Relaxed crystal structures

Sr3Au2O4 (P-3m1), relaxed in r2SCAN:
{"group": "P-3m1", "cell": {"a": 4.183, "c": 12.447}, "sites": [["Sr", "1a", 0, 0, 0], ["Sr", "2d", "1/3", "2/3", 0.3913], ["Au", "2d", "1/3", "2/3", 0.7633], ["O", "2d", "1/3", "2/3", 0.5918], ["O", "2d", "1/3", "2/3", 0.9168]]}

Sr3Au2O4 (C2/m), relaxed in r2SCAN:
{"group": "C2/m", "cell": {"a": 12.749, "b": 3.802, "c": 8.865, "beta": 131.41}, "sites": [["Sr", "2a", 0, 0, 0], ["Sr", "4i", 0.8245, 0, 0.2239], ["Au", "4i", 0.5897, 0, 0.4053], ["O", "4i", 0.4133, 0, 0.105], ["O", "4i", 0.2483, 0, 0.2977]]}

Sr3Au2O4 (Pnnm), relaxed in r2SCAN:
{"group": "Pnnm", "cell": {"a": 8.042, "b": 11.25, "c": 3.677}, "sites": [["Sr", "2a", 0, 0, 0], ["Sr", "4g", 0.3356, 0.179, 0], ["Au", "4g", 0.3548, 0.9058, 0.5], ["O", "4g", 0.2068, 0.0486, 0.5], ["O", "4g", 0.5199, 0.2523, 0.5]]}

Sr3Au2O4 (P4/nmm), relaxed in r2SCAN:
{"group": "P4/nmm", "origin": 2, "cell": {"a": 5.803, "c": 10.523}, "sites": [["Sr", "2a", 0.75, 0.25, 0], ["Sr", "4f", 0.75, 0.25, 0.2994], ["Au", "2c", 0.25, 0.25, 0.1675], ["Au", "2c", 0.25, 0.25, 0.4962], ["O", "8j", 0.4926, 0.4926, 0.1675]]}

Sr3Au2O4 (Pmmn), relaxed in r2SCAN:
{"group": "Pmmn", "origin": 2, "cell": {"a": 6.025, "b": 3.547, "c": 15.189}, "sites": [["Sr", "2a", 0.25, 0.25, 0.2238], ["Sr", "2b", 0.25, 0.75, 0.9781], ["Sr", "2b", 0.25, 0.75, 0.6243], ["Au", "2a", 0.25, 0.25, 0.8084], ["Au", "2a", 0.25, 0.25, 0.4548], ["O", "4f", 0.4877, 0.25, 0.9032], ["O", "4f", 0.4794, 0.25, 0.7145]]}

Sr3Au2O4 (P-1), relaxed in r2SCAN:
{"group": "P-1", "cell": {"a": 3.668, "b": 6.173, "c": 8.311, "alpha": 90.58, "beta": 79.91, "gamma": 74.76}, "sites": [["Sr", "1a", 0, 0, 0], ["Sr", "2i", 0.6603, 0.5219, 0.1903], ["Au", "1g", 0, 0.5, 0.5], ["Au", "1b", 0, 0, 0.5], ["O", "2i", 0.3412, 0.2803, 0.0544], ["O", "2i", 1.016, 0.7455, 0.3378]]}

Sr3Au2O4 (C2/m), relaxed in r2SCAN:
{"group": "C2/m", "cell": {"a": 26.147, "b": 3.656, "c": 7.084, "beta": 97.66}, "sites": [["Sr", "4i", 0.5982, 0, 0.0491], ["Sr", "4i", 0.5854, 0, 0.5376], ["Sr", "4i", 0.2056, 0, 0.8274], ["Au", "4i", 0.0054, 0, 0.7672], ["Au", "4i", 0.6906, 0, 0.3539], ["O", "4i", 0.0842, 0, 0.7974], ["O", "4i", 0.0721, 0, 0.2758], ["O", "4i", 0.696, 0, 0.069], ["O", "4i", 0.6753, 0, 0.6227]]}

Sr3Au2O4 (C2/m), relaxed in r2SCAN:
{"group": "C2/m", "cell": {"a": 19.379, "b": 3.729, "c": 9.282, "beta": 105.69}, "sites": [["Sr", "4i", 0.7003, 0, 0.1366], ["Sr", "4i", 0.8973, 0, 0.2082], ["Sr", "4i", 0.0893, 0, 0.3216], ["Au", "2a", 0, 0, 0], ["Au", "2d", 0, 0.5, 0.5], ["Au", "4i", 0.3125, 0, 0.3988], ["O", "4i", 0.1102, 0, 0.0628], ["O", "4i", 0.2977, 0, 0.1668], ["O", "4i", 0.4881, 0, 0.2794], ["O", "4i", 0.6717, 0, 0.3781]]}

Sr3Au2O4 (P42/nmc), relaxed in r2SCAN:
{"group": "P4_2/nmc", "origin": 1, "cell": {"a": 7.236, "c": 25.52}, "sites": [["Sr", "8g", 0, 0.2615, 0.453], ["Sr", "8g", 0, 0.2437, 0.8401], ["Sr", "8g", 0, 0.2546, 0.655], ["Au", "4c", 0, 0, 0.0601], ["Au", "4d", 0, 0.5, 0.0566], ["Au", "8g", 0, 0.249, 0.2575], ["O", "8g", 0, 0.2791, 0.9315], ["O", "8g", 0, 0.2207, 0.5573], ["O", "8g", 0, 0.2555, 0.1791], ["O", "8g", 0, 0.245, 0.3377]]}

Sr3Au2O4 (P21/c), relaxed in r2SCAN:
{"group": "P2_1/c", "cell": {"a": 12.547, "b": 3.731, "c": 7.159, "beta": 94.02}, "sites": [["Sr", "2a", 0, 0, 0], ["Sr", "4e", 0.3931, 0.7514, 0.1125], ["Au", "4e", 0.2409, 0.1662, 0.3462], ["O", "4e", 0.0933, 0.0191, 0.334], ["O", "4e", 0.4089, 0.26, 0.3631]]}

Sr3Au2O4 (Pnma), relaxed in r2SCAN:
{"group": "Pnma", "cell": {"a": 7.098, "b": 3.66, "c": 25.871}, "sites": [["Sr", "4c", 0.124, 0.25, 0.1526], ["Sr", "4c", 0.6183, 0.25, 0.1636], ["Sr", "4c", 0.8496, 0.75, 0.0444], ["Au", "4c", 0.8741, 0.75, 0.2444], ["Au", "4c", 0.3815, 0.25, 0.0594], ["O", "4c", 0.878, 0.75, 0.1654], ["O", "4c", 0.3663, 0.75, 0.1781], ["O", "4c", 0.0945, 0.25, 0.0546], ["O", "4c", 0.6581, 0.25, 0.0736]]}

Sr3Au2O4 (P-421c), relaxed in r2SCAN:
{"group": "P-42_1c", "cell": {"a": 11.843, "c": 7.281}, "sites": [["Sr", "2a", 0, 0, 0], ["Sr", "8e", 0.2658, 0.965, 0.8719], ["Sr", "8e", 0.2356, 0.9663, 0.3797], ["Au", "4d", 0, 0.5, 0.8743], ["Au", "8e", 0.2968, 0.1966, 0.13], ["O", "8e", 0.1653, 0.0859, 0.1199], ["O", "8e", 0.1785, 0.0873, 0.6379], ["O", "8e", 0.3783, 0.8804, 0.1261]]}

Sr8CaAu6O12 (C2/m), relaxed in r2SCAN:
{"group": "C2/m", "cell": {"a": 25.944, "b": 10.9, "c": 7.043, "beta": 98.21}, "sites": [["Sr", "4i", 0.6005, 0, 0.0541], ["Sr", "8j", 0.599, 0.3345, 0.0534], ["Sr", "4i", 0.5854, 0, 0.5384], ["Sr", "8j", 0.5875, 0.3348, 0.5421], ["Ca", "4i", 0.2058, 0, 0.8422], ["Sr", "8j", 0.2055, 0.3304, 0.8299], ["Au", "4i", 0.0046, 0, 0.7663], ["Au", "8j", 0.0061, 0.333, 0.7682], ["Au", "4i", 0.6942, 0, 0.3608], ["Au", "8j", 0.6927, 0.3463, 0.3623], ["O", "4i", 0.0839, 0, 0.8003], ["O", "8j", 0.0859, 0.3333, 0.8007], ["O", "4i", 0.0734, 0, 0.2804], ["O", "8j", 0.0721, 0.3331, 0.2774], ["O", "4i", 0.7013, 0, 0.0761], ["O", "8j", 0.6965, 0.3412, 0.0727], ["O", "4i", 0.6757, 0, 0.6271], ["O", "8j", 0.6785, 0.346, 0.6347]]}

Sr8CaAu6O12 (P-421c), relaxed in r2SCAN:
{"group": "P-42_1c", "cell": {"a": 11.775, "c": 7.301}, "sites": [["Ca", "2a", 0, 0, 0], ["Sr", "8e", 0.2632, 0.967, 0.8614], ["Sr", "8e", 0.2364, 0.964, 0.3693], ["Au", "4d", 0, 0.5, 0.8843], ["Au", "8e", 0.2913, 0.1915, 0.1176], ["O", "8e", 0.1569, 0.0811, 0.1102], ["O", "8e", 0.1851, 0.0911, 0.6224], ["O", "8e", 0.377, 0.8802, 0.1163]]}

Sr3Au2O4 (Pnnm), relaxed in r2SCAN:
{"group": "Pnnm", "cell": {"a": 11.854, "b": 15.545, "c": 3.542}, "sites": [["Sr", "4g", 0.3721, 0.0003, 0.5], ["Sr", "4g", 0.1102, 0.8864, 0.5], ["Sr", "4g", 0.883, 0.7345, 0.5], ["Au", "4g", 0.1313, 0.0673, 0], ["Au", "4g", 0.3626, 0.1785, 0], ["O", "4g", 0.492, 0.0911, 0], ["O", "4g", 0.2337, 0.9619, 0], ["O", "4g", -0.0236, 0.8327, 0], ["O", "4g", 0.7487, 0.7234, 0]]}

Sr3Au2O4 (P21/c), relaxed in r2SCAN:
{"group": "P2_1/n", "cell": {"a": 11.804, "b": 15.627, "c": 3.597, "beta": 97.39}, "sites": [["Sr", "4e", 0.3694, 0.0159, 0.662], ["Sr", "4e", 0.1167, 0.8879, 0.5486], ["Sr", "4e", 0.8945, 0.728, 0.5122], ["Au", "4e", 0.1272, 0.0701, 0.0466], ["Au", "4e", 0.3542, 0.185, 0.1329], ["O", "4e", 0.4829, 0.0951, 0.2112], ["O", "4e", 0.2343, 0.967, 0.0973], ["O", "4e", 0.9836, 0.8315, 0.0059], ["O", "4e", 0.757, 0.7186, 0.9581]]}

Sr3Au2O4 (P21/c), relaxed in r2SCAN:
{"group": "P2_1/c", "cell": {"a": 3.714, "b": 15.609, "c": 11.444, "beta": 96.05}, "sites": [["Sr", "4e", 0.081, 0.1124, 0.1083], ["Sr", "4e", 0.2016, 0.5187, 0.8678], ["Sr", "4e", 0.3096, 0.7056, 0.1103], ["Au", "4e", 0.2299, 0.1868, 0.6402], ["Au", "4e", 0.4415, 0.0633, 0.8663], ["O", "4e", 0.1537, 0.2215, 0.256], ["O", "4e", 0.2662, 0.097, 0.5104], ["O", "4e", 0.3461, 0.5403, 0.2553], ["O", "4e", 0.4538, 0.6587, 0.5196]]}
